Relaxed structures: R-3c CaCO3(10-11) on P63mc ZnO(11-20)

2 cells of CaCO3(10-11) on 2 of ZnO(11-20), with [1-210] along [0001]; the film is strained by +3.9% and −3.1% in the plane and +0.2% along its normal. The learned potential PET-MAD placed the film on the substrate, for up to three pairs of terminations. DFT then relaxed up to 6 Å on each side of the interface, with the rest of the substrate held and the rest of the film rigid, and the same atoms of each slab alone.

The interface (18 C, 18 Ca, 110 O and 56 Zn atoms), relaxed in r2SCAN+rVV10:
202
Lattice="5.2019 0 0 0 11.1961 0 0 0 56" pbc="T T F"
O 3.242 0.98 7.522
O 0.642 4.628 7.525
O 3.242 6.578 7.522
O 0.642 10.227 7.525
Zn 5.065 0.711 7.768
Zn 2.465 4.895 7.77
Zn 5.065 6.309 7.768
Zn 2.465 10.493 7.77
O 0.631 1.843 9.144
Zn 2.601 1.911 9.093
Zn 0 3.692 9.091
O 3.232 3.761 9.143
O 0.631 7.442 9.144
Zn 2.601 7.509 9.093
Zn 0 9.29 9.091
O 3.232 9.359 9.143
O 3.218 0.95 10.74
O 0.618 4.651 10.741
O 3.218 6.548 10.74
O 0.618 10.249 10.741
Zn 5.193 0.916 10.774
Zn 2.592 4.683 10.776
Zn 5.193 6.514 10.774
Zn 2.592 10.281 10.776
O 0.627 1.866 12.363
Zn 2.603 1.866 12.363
Zn 0.002 3.732 12.363
O 3.228 3.732 12.363
O 0.627 7.464 12.363
Zn 2.603 7.464 12.363
Zn 0.002 9.33 12.363
O 3.228 9.33 12.363
Zn 0.002 0.933 13.979
O 3.228 0.933 13.979
O 0.627 4.665 13.979
Zn 2.603 4.665 13.979
Zn 0.002 6.531 13.979
O 3.228 6.531 13.979
O 0.627 10.263 13.979
Zn 2.603 10.263 13.979
O 0.627 1.866 15.595
Zn 2.603 1.866 15.595
Zn 0.002 3.732 15.595
O 3.228 3.732 15.595
O 0.627 7.464 15.595
Zn 2.603 7.464 15.595
Zn 0.002 9.33 15.595
O 3.228 9.33 15.595
Zn 0.002 0.933 17.211
O 3.228 0.933 17.211
O 0.627 4.665 17.211
Zn 2.603 4.665 17.211
Zn 0.002 6.531 17.211
O 3.228 6.531 17.211
O 0.627 10.263 17.211
Zn 2.603 10.263 17.211
O 0.627 1.866 18.827
Zn 2.603 1.866 18.827
Zn 0.002 3.732 18.827
O 3.228 3.732 18.827
O 0.627 7.464 18.827
Zn 2.603 7.464 18.827
Zn 0.002 9.33 18.827
O 3.228 9.33 18.827
Zn 0.002 0.933 20.443
O 3.228 0.933 20.443
O 0.627 4.665 20.443
Zn 2.603 4.665 20.443
Zn 0.002 6.531 20.443
O 3.228 6.531 20.443
O 0.627 10.263 20.443
Zn 2.603 10.263 20.443
O 0.627 1.866 22.059
Zn 2.603 1.866 22.059
Zn 0.002 3.732 22.059
O 3.228 3.732 22.059
O 0.627 7.464 22.059
Zn 2.603 7.464 22.059
Zn 0.002 9.33 22.059
O 3.228 9.33 22.059
O 0.626 4.684 23.648
Zn 2.593 4.679 23.643
Zn 0.003 0.927 23.683
O 3.231 0.923 23.662
Zn 0.011 6.55 23.691
O 3.238 6.537 23.664
O 0.631 10.256 23.686
Zn 2.609 10.258 23.69
O 3.218 3.697 25.21
Zn 5.185 3.682 25.209
Zn 2.605 7.516 25.224
O 0.612 1.824 25.323
Zn 2.588 1.835 25.282
O 0.636 7.509 25.29
Zn 0.01 9.38 25.331
O 3.23 9.37 25.341
O 0.603 4.707 26.766
Zn 2.559 4.699 26.763
O 3.256 6.541 26.831
O 3.225 0.917 26.901
Zn 0.021 6.553 26.925
Zn 5.199 0.936 27.03
O 0.631 10.252 27.008
Zn 2.613 10.273 27.025
Zn 5.075 3.689 28.241
Zn 2.515 7.656 28.188
O 3.152 3.76 28.321
Zn 2.474 1.898 28.394
O 0.697 7.42 28.539
Zn 5.118 9.142 28.454
O 0.574 1.96 28.56
O 3.258 9.319 28.617
O 0.39 4.624 29.993
O 3.25 1.642 30.213
Ca 2.705 4.274 30.389
O 1.592 0.226 30.779
C 0.099 5.631 30.76
O 4.104 6.084 30.78
C 2.737 0.691 30.983
Ca 0.043 1.695 31.516
O 1.02 6.045 31.561
O 4.768 8.791 31.77
Ca 2.769 7.713 31.863
O 3.483 0.328 31.96
O 1.629 3.249 32.134
O 3.792 3.603 32.545
C 0.106 9.087 32.874
C 2.563 3.564 32.96
O 1.4 9.115 32.995
O 0.814 1.05 33.791
Ca 0.118 5.063 33.849
O 3.443 6.556 33.806
O 4.591 9.336 33.931
Ca 2.704 10.749 33.958
O 2.24 3.935 34.132
C 0.162 1.192 34.886
O 4.074 1.221 34.886
O 1.481 6.702 34.875
C 2.77 6.723 34.898
O 4.66 4.162 35.928
O 2.059 9.76 35.928
O 0.803 1.317 36.003
Ca 2.731 2.74 35.965
O 3.404 6.915 36.003
Ca 0.13 8.338 35.965
C 0.11 4.401 37.016
O 1.405 4.402 37.017
C 2.711 9.999 37.016
O 4.006 10 37.017
O 3.404 1.891 38.031
O 0.803 7.489 38.031
Ca 0.128 0.466 38.068
O 4.658 4.641 38.104
Ca 2.729 6.064 38.068
O 2.057 10.239 38.104
O 1.456 2.13 39.12
C 2.75 2.13 39.12
C 0.149 7.728 39.12
O 4.057 7.727 39.12
O 2.059 5.213 40.133
O 4.66 10.811 40.133
O 3.404 2.368 40.208
Ca 0.13 3.791 40.171
O 0.803 7.966 40.208
Ca 2.731 9.389 40.171
C 2.711 5.452 41.222
O 4.006 5.452 41.222
C 0.11 11.05 41.222
O 1.405 11.051 41.222
O 0.803 2.942 42.237
O 3.404 8.54 42.237
O 4.658 0.094 42.31
Ca 2.729 1.517 42.274
O 2.057 5.692 42.31
Ca 0.128 7.115 42.274
C 0.175 3.119 43.335
O 4.096 3.105 43.396
O 1.497 8.679 43.419
C 2.785 8.712 43.351
O 4.805 5.915 44.093
O 2.112 0.437 44.227
O 0.859 3.299 44.412
Ca 2.722 4.771 44.42
O 3.477 8.894 44.423
Ca 0.115 10.393 44.464
C 5.175 6.209 45.273
C 2.598 0.742 45.39
O 3.885 0.759 45.531
O 1.215 6.252 45.602
O 4.259 6.389 46.163
O 1.809 0.984 46.355
Ca 0.038 2.404 46.373
Ca 2.592 8.1 46.414
O 0.565 9.278 46.477
O 3.264 3.748 46.621
C 0.166 8.619 47.524
O 1.265 4 47.605
C 2.547 4.243 47.577
O 4.174 8.605 47.924
O 1.047 7.863 48.125
Ca 0.003 5.859 48.167
O 3.058 4.994 48.468

The strained slab of R-3c CaCO3(10-11) alone (18 C, 18 Ca and 54 O atoms), relaxed in r2SCAN+rVV10:
90
Lattice="5.2019 0 0 0 11.1961 0 0 0 32" pbc="T T F"
O 0.411 4.729 6.685
O 3.577 1.958 7.005
Ca 2.636 4.003 6.951
O 1.548 1.066 7.223
C 2.744 1.154 7.615
C 5.167 5.546 7.559
O 3.898 5.846 7.556
O 0.739 6.043 8.47
O 3.191 0.527 8.658
Ca 5.184 1.742 8.675
Ca 2.647 7.452 8.735
O 4.459 8.809 8.749
O 1.689 3.393 8.931
O 3.834 3.592 9.524
O 1.304 9.083 9.616
C 0.009 9.089 9.727
C 2.582 3.616 9.83
O 0.853 0.963 10.692
Ca 0.121 5.081 10.702
O 3.456 6.54 10.691
Ca 2.707 10.662 10.675
O 4.693 9.403 10.877
O 2.185 3.923 11.004
O 4.082 1.171 11.717
O 1.485 6.743 11.717
C 0.168 1.145 11.768
C 2.772 6.731 11.771
Ca 2.723 2.743 12.839
O 4.652 4.164 12.802
Ca 0.122 8.341 12.839
O 2.051 9.762 12.802
O 0.795 1.32 12.877
O 3.396 6.918 12.877
C 0.103 4.404 13.89
O 1.397 4.404 13.891
C 2.704 10.002 13.89
O 3.998 10.002 13.891
Ca 0.121 0.469 14.943
O 3.396 1.893 14.906
Ca 2.721 6.067 14.943
O 0.795 7.492 14.906
O 4.65 4.644 14.979
O 2.049 10.242 14.979
O 1.448 2.132 15.994
C 2.742 2.133 15.994
C 0.141 7.731 15.994
O 4.049 7.73 15.994
Ca 0.122 3.794 17.045
O 2.051 5.215 17.007
Ca 2.723 9.392 17.045
O 4.652 10.813 17.007
O 3.396 2.371 17.083
O 0.795 7.969 17.083
C 2.704 5.455 18.096
O 3.998 5.455 18.097
C 0.103 11.053 18.096
O 1.397 11.053 18.097
Ca 2.721 1.52 19.148
O 0.795 2.944 19.111
Ca 0.121 7.118 19.148
O 3.396 8.542 19.111
O 4.65 0.097 19.184
O 2.049 5.695 19.184
C 0.167 3.122 20.21
C 2.778 8.714 20.225
O 4.088 3.108 20.27
O 1.49 8.682 20.293
O 4.797 5.918 20.968
O 2.105 0.44 21.101
O 0.851 3.301 21.286
Ca 2.714 4.774 21.294
O 3.469 8.896 21.297
Ca 0.107 10.396 21.338
C 5.167 6.211 22.148
C 2.59 0.744 22.264
O 3.877 0.761 22.405
O 1.207 6.255 22.476
O 4.251 6.392 23.037
O 1.801 0.987 23.23
Ca 0.031 2.406 23.248
Ca 2.585 8.102 23.288
O 0.557 9.281 23.352
O 3.256 3.75 23.496
C 0.158 8.621 24.398
O 1.257 4.002 24.479
C 2.54 4.246 24.451
O 4.166 8.607 24.798
Ca 5.197 5.862 25.041
O 1.04 7.866 25
O 3.05 4.997 25.342
